Relaxed point defects in DyScS3 (Pnma)

Each is one defect in a periodic cell, named by the atoms that it adds and removes. Nearby atoms may have rearranged, and its site needn't be the most stable one. Unless it was free, the lattice is the bulk crystal's, which may come from another functional.

S in place of one Sc atom (Dy16S49Sc15, charge -3), loosely relaxed in r2SCAN+rVV10:
80
Lattice="0 0 12.668 -6.9903 -9.4556 6.334 6.9903 -9.4556 6.334" pbc="T T T"
Sc 0.037 -4.712 3.195
S 0.306 -2.411 4.034
S 2.195 -5.483 4.32
S -1.297 -5.486 5.189
Dy 0.682 -7.177 6.053
Sc -3.479 -4.778 6.296
Sc 3.512 -9.386 6.419
Sc 3.46 -4.697 6.363
Dy -0.713 -2.294 6.471
S -3.689 -7.128 7.208
S 3.006 -7.063 7.34
S 1.26 -10.071 7.427
S -5.663 -10.016 7.367
S 1.286 -3.957 7.477
S -2.163 -4.087 8.349
S -2.187 -10.095 8.377
S 4.747 -10.017 8.478
S -0.307 -7.096 8.608
Dy 2.803 -11.749 9.224
Dy -4.333 -11.613 9.214
Sc -0.022 -9.475 9.508
Sc 0.051 -4.713 9.533
Dy -2.758 -7.088 9.771
Dy 4.296 -7.562 9.916
S 0.329 -11.863 10.391
S 0.342 -2.365 10.508
S 2.185 -14.971 10.602
S -4.631 -8.866 10.562
S 2.248 -5.536 10.597
S 2.141 -8.937 10.725
S -1.326 -14.851 11.492
S -1.229 -8.834 11.618
S -1.286 -5.431 11.558
S -3.176 -11.809 11.708
S 5.664 -9.087 11.746
S 3.773 -11.889 11.753
Dy 0.717 -7.088 12.387
Dy 0.769 -16.568 12.581
Sc -3.482 -9.441 12.645
Sc 3.501 -4.771 12.654
Sc 3.492 -9.541 12.817
Dy -0.731 -11.818 12.889
Dy -0.667 -2.205 13.115
S -3.909 -7.072 13.553
S 3.125 -7.132 13.631
S 1.245 -13.664 13.717
S -5.722 -10.073 13.753
S 1.304 -4.025 13.774
S 1.31 -10.307 13.865
S -1.134 -16.104 14.374
S -2.226 -13.276 14.672
S -2.215 -10.01 14.746
S -2.206 -4.047 14.759
S 4.729 -10.208 14.882
S -0.291 -7.131 14.905
S 0.401 -16.937 15.499
Dy -4.224 -11.693 15.579
Dy 2.784 -12.015 15.709
Sc -0.039 -14.357 15.784
Sc 0.035 -9.529 15.862
Sc 6.963 -9.461 15.851
Dy -2.765 -7.163 16.019
Dy 4.202 -7.129 16.121
S 0.296 -11.921 16.779
S 2.316 -14.712 16.908
S -4.756 -8.842 16.874
S 2.214 -8.841 16.967
S -1.331 -15.069 17.841
S -1.272 -8.879 17.894
S 5.725 -8.759 17.931
S -3.121 -11.885 18.045
S 3.894 -11.781 18.174
Dy 0.65 -16.815 18.565
Sc 3.507 -14.158 19.03
Sc -3.529 -9.511 18.963
Dy -0.711 -11.779 19.29
S 1.308 -13.441 20.123
S -2.235 -13.461 21.038
S -0.379 -16.578 21.167
Sc -0.008 -14.234 22.123

S in place of one Sc atom (Dy16S49Sc15, charge -2, atomic moments summing to 0.7 μB), loosely relaxed in r2SCAN+rVV10:
80
Lattice="0 0 12.668 -6.9903 -9.4556 6.334 6.9903 -9.4556 6.334" pbc="T T T"
Sc 0.037 -4.705 3.192
S 0.292 -2.398 4.019
S 2.195 -5.493 4.314
S -1.282 -5.469 5.198
Dy 0.689 -7.173 6.068
Sc -3.474 -4.763 6.296
Sc 3.457 -4.709 6.33
Sc 3.51 -9.408 6.404
Dy -0.71 -2.295 6.456
S -3.657 -7.121 7.184
S 3.063 -7.057 7.35
S 1.255 -10.056 7.42
S -5.691 -9.955 7.402
S 1.286 -3.975 7.475
S -2.171 -4.069 8.349
S -2.195 -10.085 8.383
S 4.726 -10.005 8.477
S -0.295 -7.093 8.616
Dy 2.803 -11.75 9.211
Dy -4.332 -11.609 9.237
Sc -0.028 -9.478 9.506
Sc 0.018 -4.703 9.529
Dy -2.75 -7.131 9.768
Dy 4.162 -7.473 9.958
S 0.328 -11.864 10.375
S 0.339 -2.363 10.523
S 2.189 -14.954 10.603
S -4.62 -8.907 10.574
S 2.227 -5.502 10.611
S 2.113 -8.944 10.738
S -1.309 -14.855 11.5
S -1.31 -5.452 11.546
S -1.235 -8.853 11.619
S 3.771 -11.879 11.747
S -3.167 -11.827 11.717
S 5.656 -9.052 11.678
Dy 0.696 -7.096 12.382
Dy 0.792 -16.561 12.529
Sc -3.469 -9.462 12.672
Sc 3.49 -4.753 12.68
Sc -3.488 -4.728 12.701
Sc 3.503 -9.533 12.805
Dy -0.712 -11.844 12.873
Dy -0.692 -2.18 13.135
S -3.898 -7.093 13.571
S 3.12 -7.123 13.612
S 1.24 -13.671 13.744
S -5.723 -10.086 13.752
S 1.301 -3.983 13.777
S 1.315 -10.304 13.858
S -1.086 -16.226 14.418
S -2.206 -13.356 14.681
S -2.2 -10.088 14.75
S -2.207 -4.046 14.748
S 4.74 -10.189 14.863
S -0.308 -7.125 14.894
S 0.537 -16.921 15.422
Dy -4.241 -11.734 15.59
Dy 2.795 -11.98 15.68
Sc -0.069 -14.237 15.839
Sc 0.034 -9.503 15.845
Sc 6.969 -9.465 15.852
Dy -2.765 -7.144 16.048
Dy 4.208 -7.128 16.103
S 0.314 -11.9 16.799
S 2.264 -14.796 16.912
S -4.752 -8.841 16.875
S 2.215 -8.831 16.962
S -1.329 -15.073 17.841
S -1.274 -8.863 17.885
S 5.723 -8.76 17.929
S -3.122 -11.877 18.053
S 3.885 -11.803 18.154
Dy 0.658 -16.836 18.585
Sc -3.523 -9.499 18.966
Dy -0.716 -11.773 19.312
S 1.305 -13.442 20.114
S -2.234 -13.463 21.05
S -0.37 -16.581 21.168
Sc -0.003 -14.235 22.118

Dy in place of one S atom (Dy17S47Sc16, charge +1), loosely relaxed in r2SCAN+rVV10:
80
Lattice="0 0 12.668 -6.9903 -9.4556 6.334 6.9903 -9.4556 6.334" pbc="T T T"
S 2.237 -5.384 4.229
S 0.386 -2.516 4.234
S -1.283 -5.473 5.224
Dy 0.719 -7.17 5.963
Sc -3.435 -4.682 6.31
Sc 3.466 -4.708 6.343
Dy -0.713 -2.18 6.661
S 3.181 -7.101 7.149
S -3.741 -7.07 7.226
S 1.32 -3.909 7.406
S 1.22 -10.099 7.467
S -5.663 -10.273 7.661
S 4.586 -10.094 8.438
S -2.127 -3.922 8.381
S -2.421 -10.092 8.536
S -0.074 -7.009 8.498
Dy -4.202 -12.109 9.306
Dy 2.691 -11.855 9.302
Dy -4.683 -8.322 9.387
Sc -0.012 -14.095 9.51
Sc -0.097 -9.356 9.515
Dy -2.353 -6.347 9.524
Sc 0.177 -4.601 9.505
Sc 6.687 -9.813 9.627
Dy 4.201 -7.191 9.672
S 0.449 -2.279 10.439
S 0.246 -11.732 10.46
S 2.237 -14.723 10.565
S 2.277 -5.443 10.58
S 2.128 -8.746 10.654
S -1.521 -8.398 11.364
S -1.284 -14.758 11.596
S -1.169 -5.077 11.642
S 5.681 -8.882 11.674
S -3.159 -11.755 11.788
S 3.837 -11.787 11.775
Dy 0.741 -16.398 12.353
Dy 0.664 -6.971 12.441
Sc 3.534 -4.792 12.622
Sc -3.462 -9.366 12.68
Sc 3.412 -9.418 12.699
Sc -3.513 -4.787 12.71
Dy -0.741 -2.414 12.838
Dy -0.711 -12.035 12.985
S 1.213 -10.206 13.739
S -3.826 -7.079 13.728
S 3.106 -7.097 13.665
S 1.263 -4.155 13.737
S 1.335 -13.658 13.838
S -5.704 -9.963 13.788
S -2.182 -10.174 14.663
S -2.222 -3.993 14.739
S -2.193 -13.659 14.781
S 4.749 -10.012 14.802
S -0.185 -16.768 14.954
S -0.374 -7.162 14.96
Dy -4.151 -11.813 15.497
Dy 2.776 -11.742 15.521
Sc -0.033 -9.551 15.828
Sc -0.059 -4.784 15.792
Sc 0.046 -14.351 15.91
Dy 4.196 -7.15 16.161
Dy -2.802 -7.103 16.208
S 0.361 -11.947 16.739
S 2.181 -8.863 16.889
S 2.199 -15.315 17.024
S -4.821 -8.717 17.037
S -1.288 -15.043 17.894
S -3.147 -11.877 18.032
S 3.771 -11.866 18.044
S -1.289 -8.931 17.955
S 5.731 -8.813 18.025
Dy 0.678 -16.709 18.967
Sc -3.551 -9.583 18.992
Sc 3.44 -9.513 18.963
Dy -0.707 -11.766 19.222
S 1.252 -13.514 20.075
S -2.148 -13.515 20.976
S -0.332 -16.502 21.435
Sc -0.007 -18.872 22.233

Dy in place of one S atom (Dy17S47Sc16, charge +3, atomic moments summing to 1.4 μB), loosely relaxed in r2SCAN+rVV10:
80
Lattice="0 0 12.668 -6.9903 -9.4556 6.334 6.9903 -9.4556 6.334" pbc="T T T"
S 2.233 -5.351 4.242
S 0.387 -2.435 4.234
S -1.283 -5.435 5.247
Dy 0.717 -7.142 5.929
Sc 3.465 -4.715 6.356
Dy -0.695 -2.247 6.689
S 3.18 -7.138 7.116
S -3.813 -7.063 7.202
S 1.346 -3.905 7.434
S 1.182 -10.225 7.481
S -5.727 -10.243 7.637
S 4.543 -10.255 8.345
S -2.147 -4.036 8.412
S -0.041 -7.032 8.496
S -2.575 -9.839 8.729
Dy -4.207 -12.03 9.306
Dy 2.69 -11.974 9.297
Dy -4.878 -8.28 9.329
Sc -0.048 -9.39 9.548
Sc 0.19 -4.636 9.487
Sc -0.056 -14.069 9.555
Sc 6.527 -9.828 9.552
Dy -2.329 -6.563 9.575
Dy 4.163 -7.026 9.664
S 0.425 -2.307 10.406
S 0.282 -11.737 10.498
S 2.237 -14.735 10.561
S 2.166 -8.673 10.63
S 2.288 -5.331 10.626
S -1.383 -8.458 11.49
S -1.289 -14.749 11.63
S 5.697 -8.713 11.569
S -1.158 -5.142 11.608
S -3.151 -11.763 11.797
S 3.862 -11.77 11.774
Dy 0.69 -16.471 12.246
Dy 0.724 -6.977 12.499
Sc 3.536 -14.115 12.622
Sc -3.419 -9.399 12.698
Sc 3.465 -9.377 12.651
Sc -3.481 -4.822 12.689
Dy -0.776 -2.443 12.801
Dy -0.694 -11.994 13.011
S 1.244 -10.137 13.7
S -5.73 -9.921 13.725
S -3.803 -7.114 13.703
S 3.18 -7.075 13.698
S 1.352 -13.626 13.822
S 1.258 -4.126 13.757
S -2.185 -10.182 14.685
S 4.797 -10.033 14.733
S -2.225 -4.091 14.722
S -2.205 -13.674 14.808
S -0.293 -16.739 14.861
S -0.342 -7.133 14.999
Dy 2.817 -11.73 15.443
Dy -4.124 -11.83 15.589
Sc -0.015 -9.516 15.791
Sc -0.045 -4.748 15.822
Sc 0.064 -14.345 15.866
Sc 6.986 -9.452 15.892
Dy -2.784 -7.092 16.194
Dy 4.176 -7.148 16.244
S 0.387 -11.941 16.615
S 2.176 -8.87 16.877
S 2.192 -15.367 17.016
S -4.782 -8.781 17.014
S -1.235 -14.865 17.942
S -1.269 -8.922 17.949
S 3.733 -11.924 17.997
S 5.696 -8.881 18.004
S -3.153 -11.843 18.123
Sc 3.366 -9.577 18.944
Sc -3.449 -14.219 19.047
Sc -3.483 -9.539 19.019
Dy 0.643 -16.574 19.109
Dy -0.616 -11.952 19.059
S 1.259 -13.668 20.074
S -2.124 -13.391 21.013
S -0.326 -16.494 21.567

Dy in place of one S atom (Dy17S47Sc16, charge +5), loosely relaxed in r2SCAN+rVV10:
80
Lattice="0 0 12.668 -6.9903 -9.4556 6.334 6.9903 -9.4556 6.334" pbc="T T T"
S 2.219 -5.383 4.237
S 0.425 -2.403 4.153
S -1.263 -5.404 5.252
Dy 0.694 -7.141 6.011
Sc 3.475 -4.733 6.338
Dy -0.682 -2.122 6.575
S 3.159 -7.131 7.139
S -3.704 -7.137 7.273
S 1.338 -3.87 7.363
S 1.16 -10.123 7.459
S -5.629 -10.282 7.687
S -2.388 -10.288 8.406
S 4.503 -10.172 8.371
S -2.081 -3.794 8.35
S -0.223 -6.951 8.538
Dy -4.158 -12.252 9.289
Dy 2.638 -11.89 9.284
Dy -4.442 -8.538 9.297
Sc 0.262 -4.578 9.436
Sc 6.52 -9.805 9.48
Sc -0.175 -9.341 9.464
Sc -0.035 -14.07 9.635
Dy 4.203 -7.106 9.631
Dy -2.478 -6.076 9.565
Sc -0.007 -0.016 9.591
S 0.52 -2.297 10.425
S 0.22 -11.697 10.472
S 2.305 -5.37 10.535
S 2.23 -14.742 10.646
S 2.05 -8.658 10.624
S -2.067 -8.384 11.005
S 5.728 -8.813 11.578
S -1.152 -5.061 11.607
S -1.246 -14.769 11.701
S 3.851 -11.744 11.719
S -3.14 -11.744 11.793
Dy 0.708 -16.526 12.346
Dy 0.706 -6.913 12.46
Sc 3.56 -14.04 12.602
Sc 3.399 -9.393 12.614
Sc 3.535 -4.803 12.632
Sc -3.5 -4.83 12.787
Dy -0.776 -2.433 12.772
Sc -3.358 -9.435 12.883
Dy -0.652 -12.116 13.014
S 3.108 -7.096 13.615
S 1.202 -10.163 13.679
S -5.714 -9.85 13.661
S 1.247 -4.18 13.704
S -3.828 -7.12 13.772
S 1.446 -13.65 13.944
S -2.104 -10.309 14.722
S 4.785 -9.919 14.723
S -2.155 -13.775 14.803
S -2.243 -4.04 14.757
S -0.4 -7.149 14.911
S -0.08 -16.844 14.997
Dy 2.792 -11.602 15.505
Dy -4.06 -11.943 15.55
Sc 0.01 -9.511 15.811
Sc -0.055 -4.778 15.795
Sc 0.1 -14.337 15.957
Dy 4.18 -7.124 16.1
Dy -2.783 -7.049 16.236
S 0.384 -11.939 16.729
S 2.196 -8.846 16.85
S -4.784 -8.747 17.012
S 2.139 -15.556 17.105
S -1.266 -14.969 17.932
S -1.281 -8.865 17.904
S -3.101 -11.923 18.035
S 3.713 -11.932 18.043
S 5.72 -8.91 18.032
Sc -3.448 -9.637 18.874
Sc 3.371 -9.543 18.918
Dy 0.562 -16.56 19.218
Dy -0.664 -11.917 19.214
S 1.245 -13.646 20.12
S -2.146 -13.691 21.02
S -0.25 -16.504 21.677

Dy in place of one S atom (Dy17S47Sc16, charge -1), loosely relaxed in r2SCAN+rVV10:
80
Lattice="0 0 12.668 -6.9903 -9.4556 6.334 6.9903 -9.4556 6.334" pbc="T T T"
Sc -0.215 -0.317 3.325
S 0.357 -2.546 4.225
S 2.218 -5.449 4.256
S -1.258 -5.494 5.227
Dy 0.726 -7.234 5.95
Sc -3.407 -4.7 6.314
Sc 3.451 -4.74 6.346
Dy -0.713 -2.18 6.653
S -3.686 -7.077 7.21
S 3.151 -7.126 7.198
S 1.223 -10.13 7.43
S 1.329 -3.892 7.425
S -5.663 -10.212 7.609
S 4.652 -10.141 8.43
S -2.116 -3.897 8.374
S -2.361 -10.14 8.464
S -0.083 -7.003 8.481
Dy -4.213 -11.999 9.326
Dy 2.699 -11.87 9.297
Dy -4.675 -8.311 9.373
Sc -0.024 -14.113 9.536
Sc -0.108 -9.369 9.458
Dy -2.355 -6.309 9.522
Sc 0.179 -4.588 9.52
Dy 4.214 -7.206 9.692
S 0.249 -11.737 10.458
S 0.449 -2.266 10.464
S 2.237 -14.704 10.573
S 2.126 -8.775 10.628
S 2.267 -5.46 10.602
S -1.56 -8.406 11.288
S -1.277 -14.781 11.631
S 5.656 -8.86 11.67
S -1.153 -5.085 11.654
S -3.141 -11.825 11.797
S 3.851 -11.794 11.763
Dy 0.775 -16.388 12.395
Dy 0.647 -7.013 12.385
Sc -3.511 -9.43 12.561
Sc 3.406 -9.436 12.688
Sc -3.523 -4.812 12.694
Sc 3.506 -4.788 12.661
Dy -0.744 -2.41 12.902
Dy -0.722 -12.083 12.992
S 1.214 -10.229 13.71
S -3.817 -7.124 13.68
S 3.072 -7.114 13.656
S -5.709 -9.967 13.783
S 1.274 -4.115 13.761
S 1.359 -13.669 13.851
S -2.169 -10.204 14.582
S -2.218 -13.685 14.807
S 4.748 -10.008 14.798
S -2.238 -4.052 14.759
S -0.371 -7.167 14.911
S -0.202 -16.757 14.96
Dy -4.145 -11.789 15.495
Dy 2.775 -11.731 15.554
Sc -0.049 -9.556 15.786
Sc -0.035 -4.793 15.8
Sc 0.035 -14.354 15.905
Dy 4.194 -7.168 16.134
Dy -2.8 -7.055 16.161
S 0.347 -11.946 16.739
S 2.196 -8.916 16.877
S 2.191 -15.306 17.021
S -4.803 -8.685 17.004
S -1.291 -15.008 17.923
S -1.309 -8.912 17.872
S -3.154 -11.879 18.032
S 5.733 -8.784 18.008
S 3.796 -11.882 18.051
Dy 0.677 -16.696 18.942
Sc -3.531 -9.555 18.98
Sc 3.479 -9.529 18.98
Dy -0.731 -11.837 19.254
S 1.262 -13.533 20.083
S -2.18 -13.534 21.028
S -0.35 -16.507 21.403
Sc 0.004 -18.86 22.234

Dy in place of one S atom (Dy17S47Sc16, charge -3, atomic moments summing to 1.5 μB), loosely relaxed in r2SCAN+rVV10:
80
Lattice="0 0 12.668 -6.9903 -9.4556 6.334 6.9903 -9.4556 6.334" pbc="T T T"
Sc 0.008 -4.772 3.216
S 0.354 -2.381 4.108
S 2.231 -5.444 4.279
S -1.321 -5.475 5.278
Dy 0.866 -7.094 6.142
Dy -0.731 -2.446 6.588
Dy -2.356 -7.094 7.328
S 3.274 -7.093 7.313
S -5.775 -10.049 7.388
S 1.272 -10.011 7.413
S 1.258 -4.177 7.391
S -2.297 -4.288 8.222
S -2.328 -9.848 8.25
S 4.791 -10.175 8.382
S -0.194 -7.091 8.85
Dy 2.712 -11.82 9.128
Dy -4.221 -11.656 9.204
Sc -0.1 -9.48 9.521
Sc 6.964 -9.467 9.512
Sc -0.096 -4.701 9.51
Dy 4.2 -7.116 9.847
S 2.181 -14.812 10.406
S 0.356 -11.84 10.429
S 0.383 -2.343 10.467
S -4.799 -8.838 10.607
Dy -2.682 -7.107 10.6
S 2.223 -5.36 10.608
S 2.203 -8.808 10.651
S -1.267 -14.894 11.498
S 3.904 -11.718 11.582
S 5.714 -8.789 11.587
S -3.14 -11.842 11.689
S -1.157 -8.993 11.789
S -1.159 -5.201 11.762
Dy 0.841 -16.483 12.438
Sc 3.338 -13.95 12.393
Dy 0.78 -7.079 12.359
Sc -3.453 -14.204 12.634
Sc -3.54 -9.564 12.723
Sc 3.507 -9.471 12.71
Dy -0.718 -11.729 12.921
Dy -0.712 -2.459 12.952
S -3.774 -7.091 13.402
S 3.177 -7.082 13.614
S 1.209 -13.629 13.672
S -5.759 -10.202 13.758
S 1.362 -10.227 13.869
S 1.355 -3.997 13.854
S -2.163 -13.468 14.661
S 4.772 -10.283 14.739
S -2.254 -10.119 14.812
S -2.244 -4.08 14.796
S -0.328 -16.562 14.911
S -0.334 -7.107 14.868
Dy -4.26 -11.912 15.456
Dy 2.771 -12.018 15.568
Sc -0.023 -14.201 15.822
Sc 6.963 -9.468 15.818
Sc 0.011 -9.44 15.884
Dy -2.781 -7.059 16.054
Dy 4.215 -7.121 16.156
S 0.343 -11.822 16.768
S -4.843 -8.678 16.786
S 2.234 -14.771 16.879
S 2.219 -8.766 16.975
S -1.301 -14.881 17.864
S -3.069 -11.906 17.9
S 5.747 -8.733 17.893
S 3.885 -11.786 18.012
S -1.324 -8.735 17.951
Dy 0.71 -16.52 18.672
Sc -3.699 -9.672 18.721
Sc -3.484 -14.151 19.013
Sc 3.454 -14.079 19.031
Sc 3.558 -9.448 18.994
Dy -0.735 -11.672 19.257
S 1.212 -13.457 20.016
S -2.198 -13.308 21.02
S -0.409 -16.552 21.133
Sc -0.044 -14.186 22.088

Dy in place of one S atom (Dy17S47Sc16, charge +2, atomic moments summing to 0.6 μB), loosely relaxed in r2SCAN+rVV10:
80
Lattice="0 0 12.668 -6.9903 -9.4556 6.334 6.9903 -9.4556 6.334" pbc="T T T"
S 2.23 -5.374 4.231
S 0.403 -2.483 4.223
S -1.279 -5.455 5.233
Dy 0.713 -7.163 5.965
Sc -3.438 -4.679 6.313
Sc 3.466 -4.705 6.34
Dy -0.706 -2.182 6.651
S 3.179 -7.104 7.14
S -3.76 -7.083 7.235
S 1.325 -3.904 7.405
S 1.213 -10.114 7.468
S -5.665 -10.273 7.641
S 4.572 -10.133 8.404
S -2.129 -3.93 8.382
S -0.077 -7.01 8.505
S -2.441 -10.083 8.552
Dy -4.196 -12.125 9.279
Dy 2.687 -11.875 9.306
Dy -4.697 -8.341 9.405
Sc -0.017 -14.084 9.531
Sc -0.096 -9.36 9.514
Dy -2.36 -6.365 9.524
Sc 0.179 -4.606 9.491
Sc 6.645 -9.819 9.568
Dy 4.191 -7.164 9.666
S 0.448 -2.286 10.423
S 0.245 -11.728 10.462
S 2.235 -14.718 10.573
S 2.132 -8.735 10.645
S 2.273 -5.423 10.575
S -1.531 -8.402 11.368
S -1.283 -14.75 11.61
S 5.715 -8.862 11.643
S -1.168 -5.083 11.631
S 3.841 -11.785 11.776
S -3.16 -11.737 11.782
Dy 0.733 -16.41 12.352
Dy 0.665 -6.973 12.448
Sc 3.53 -4.792 12.625
Sc -3.422 -9.374 12.735
Sc 3.424 -9.413 12.682
Sc -3.5 -4.786 12.717
Dy -0.746 -2.417 12.824
Dy -0.698 -12.038 12.987
S 1.219 -10.19 13.729
S -3.824 -7.082 13.734
S 3.114 -7.097 13.654
S 1.258 -4.158 13.731
S 1.344 -13.658 13.847
S -5.706 -9.935 13.768
S -2.169 -10.198 14.68
S -2.226 -4.016 14.74
S -2.192 -13.669 14.783
S 4.763 -10.003 14.782
S -0.189 -16.771 14.955
S -0.376 -7.157 14.966
Dy -4.137 -11.841 15.524
Dy 2.787 -11.725 15.501
Sc -0.019 -9.542 15.833
Sc -0.056 -4.779 15.797
Sc 0.048 -14.345 15.909
Dy -2.799 -7.089 16.22
Dy 4.183 -7.135 16.156
S 0.377 -11.948 16.734
S 2.185 -8.857 16.88
S 2.189 -15.341 17.042
S -4.816 -8.722 17.029
S -1.285 -15.019 17.898
S -3.145 -11.877 18.048
S 3.762 -11.877 18.032
S -1.289 -8.926 17.952
S 5.723 -8.816 18.02
Dy 0.648 -16.648 19.044
Sc -3.546 -9.579 18.988
Sc 3.42 -9.519 18.951
Dy -0.697 -11.791 19.212
S 1.249 -13.549 20.073
S -2.145 -13.532 20.979
S -0.323 -16.498 21.486
Sc -0.01 -18.884 22.253

Dy in place of one S atom (Dy17S47Sc16, charge +4, atomic moments summing to 0.8 μB), loosely relaxed in r2SCAN+rVV10:
80
Lattice="0 0 12.668 -6.9903 -9.4556 6.334 6.9903 -9.4556 6.334" pbc="T T T"
S 2.23 -5.326 4.24
S 0.41 -2.384 4.217
S -1.278 -5.412 5.258
Dy 0.712 -7.133 5.922
Sc 3.461 -4.696 6.356
Dy -0.685 -2.244 6.671
S 3.178 -7.138 7.085
S -3.849 -7.071 7.188
S 1.351 -3.887 7.433
S 1.168 -10.238 7.485
S -5.745 -10.263 7.594
S 4.514 -10.295 8.301
S -2.155 -4.058 8.42
S -0.06 -7.036 8.497
S -2.632 -9.785 8.79
Dy -4.202 -12.048 9.287
Dy 2.69 -11.988 9.302
Dy -4.951 -8.285 9.251
Sc 6.479 -9.83 9.481
Sc 0.187 -4.642 9.467
Sc 0.007 -0.009 9.548
Sc -0.061 -14.035 9.589
Sc -0.039 -9.391 9.555
Dy 4.153 -6.998 9.635
Dy -2.338 -6.611 9.589
S 0.415 -2.314 10.376
S 0.292 -11.721 10.513
S 2.243 -14.719 10.564
S 2.172 -8.651 10.621
S 2.289 -5.306 10.622
S 5.745 -8.678 11.521
S -1.377 -8.472 11.521
S -1.164 -5.167 11.589
S -1.292 -14.719 11.653
S 3.873 -11.758 11.77
S -3.149 -11.725 11.806
Dy 0.672 -16.481 12.191
Dy 0.734 -6.979 12.52
Sc 3.536 -14.1 12.622
Sc 3.492 -9.359 12.625
Sc -3.475 -4.83 12.698
Sc -3.314 -9.419 12.848
Dy -0.788 -2.456 12.771
Dy -0.674 -12.003 13.021
S -5.731 -9.843 13.627
S 1.255 -10.114 13.687
S -3.816 -7.118 13.725
S 3.204 -7.074 13.703
S 1.249 -4.137 13.749
S 1.367 -13.628 13.836
S 4.824 -10.026 14.702
S -2.226 -4.106 14.714
S -0.327 -16.736 14.8
S -2.197 -13.695 14.813
S -2.159 -10.247 14.774
S -0.345 -7.128 15.015
Dy 2.832 -11.71 15.415
Dy -4.107 -11.899 15.655
Sc 0.017 -9.505 15.801
Sc -0.043 -4.733 15.826
Sc 0.074 -14.361 15.861
Dy -2.779 -7.078 16.217
Dy 4.168 -7.127 16.268
S 0.403 -11.952 16.593
S 2.186 -8.863 16.864
S -4.766 -8.801 17
S 2.164 -15.499 17.057
S -1.24 -14.841 17.937
S 3.714 -11.951 17.977
S -1.267 -8.923 17.956
S 5.687 -8.906 17.981
S -3.152 -11.843 18.168
Sc 3.345 -9.595 18.924
Dy -0.595 -11.978 19.03
Sc -3.483 -9.534 19.021
Sc -3.449 -14.224 19.057
Dy 0.571 -16.499 19.224
S 1.256 -13.689 20.083
S -2.112 -13.391 21.015
S -0.307 -16.48 21.674

Dy in place of one S atom (Dy17S47Sc16, charge -2, atomic moments summing to 0.8 μB), relaxed in r2SCAN+rVV10:
80
Lattice="0 0 12.668 -6.9903 -9.4556 6.334 6.9903 -9.4556 6.334" pbc="T T T"
S 0.341 -2.388 4.089
S 2.229 -5.44 4.277
S -1.321 -5.456 5.249
Dy 0.859 -7.083 6.118
Sc 3.559 -9.443 6.328
Dy -0.728 -2.418 6.577
S 3.264 -7.09 7.299
Dy -2.322 -7.05 7.284
S -5.768 -10.048 7.396
S 1.286 -10.024 7.431
S 1.252 -4.16 7.395
S -2.283 -4.259 8.207
S -2.335 -9.786 8.313
S 4.784 -10.171 8.39
S -0.177 -7.098 8.81
Dy 2.72 -11.831 9.132
Dy -4.222 -11.653 9.22
Sc 6.952 -9.465 9.514
Sc -0.094 -4.706 9.505
Sc -0.053 -9.478 9.555
Dy 4.195 -7.099 9.83
S 2.185 -14.808 10.397
S 0.349 -11.845 10.417
Dy -2.681 -7.214 10.53
S 0.359 -2.362 10.462
S -4.823 -8.866 10.64
S 2.221 -5.35 10.606
S 2.205 -8.788 10.657
S -1.279 -14.89 11.488
S 3.905 -11.686 11.571
S 5.702 -8.788 11.585
S -3.138 -11.843 11.699
S -1.191 -5.268 11.724
S -1.136 -9.009 11.805
Dy 0.82 -16.473 12.426
Sc 3.333 -13.917 12.374
Dy 0.77 -7.074 12.371
Sc -3.451 -14.201 12.633
Sc -3.522 -9.566 12.745
Sc 3.502 -9.452 12.723
Dy -0.713 -11.737 12.927
Dy -0.713 -2.433 12.961
S -3.784 -7.089 13.417
S 3.17 -7.073 13.619
S 1.213 -13.63 13.676
S -5.745 -10.201 13.77
S 1.345 -3.997 13.838
S 1.362 -10.226 13.872
S -2.17 -13.482 14.674
S 4.764 -10.264 14.747
S -2.248 -10.131 14.831
S -2.24 -4.084 14.759
S -0.326 -16.565 14.916
S -0.331 -7.116 14.872
Dy -4.255 -11.912 15.488
Dy 2.776 -12.01 15.57
Sc -0.014 -14.206 15.83
Sc 6.963 -9.474 15.821
Sc 0.012 -9.448 15.884
Sc 0.011 -4.777 15.865
Dy -2.78 -7.067 16.054
Dy 4.213 -7.128 16.149
S 0.345 -11.831 16.77
S -4.847 -8.687 16.802
S 2.251 -14.807 16.869
S 2.217 -8.772 16.981
S -1.302 -14.886 17.866
S -3.079 -11.9 17.934
S 5.742 -8.749 17.895
S 3.874 -11.796 18.026
S -1.312 -8.749 17.962
Dy 0.702 -16.54 18.679
Sc -3.69 -9.651 18.74
Sc -3.482 -14.153 19.018
Sc 3.442 -14.096 19.006
Dy -0.728 -11.647 19.258
S 1.214 -13.455 20.007
S -2.194 -13.289 21.015
S -0.406 -16.558 21.141
Sc -0.047 -14.19 22.083
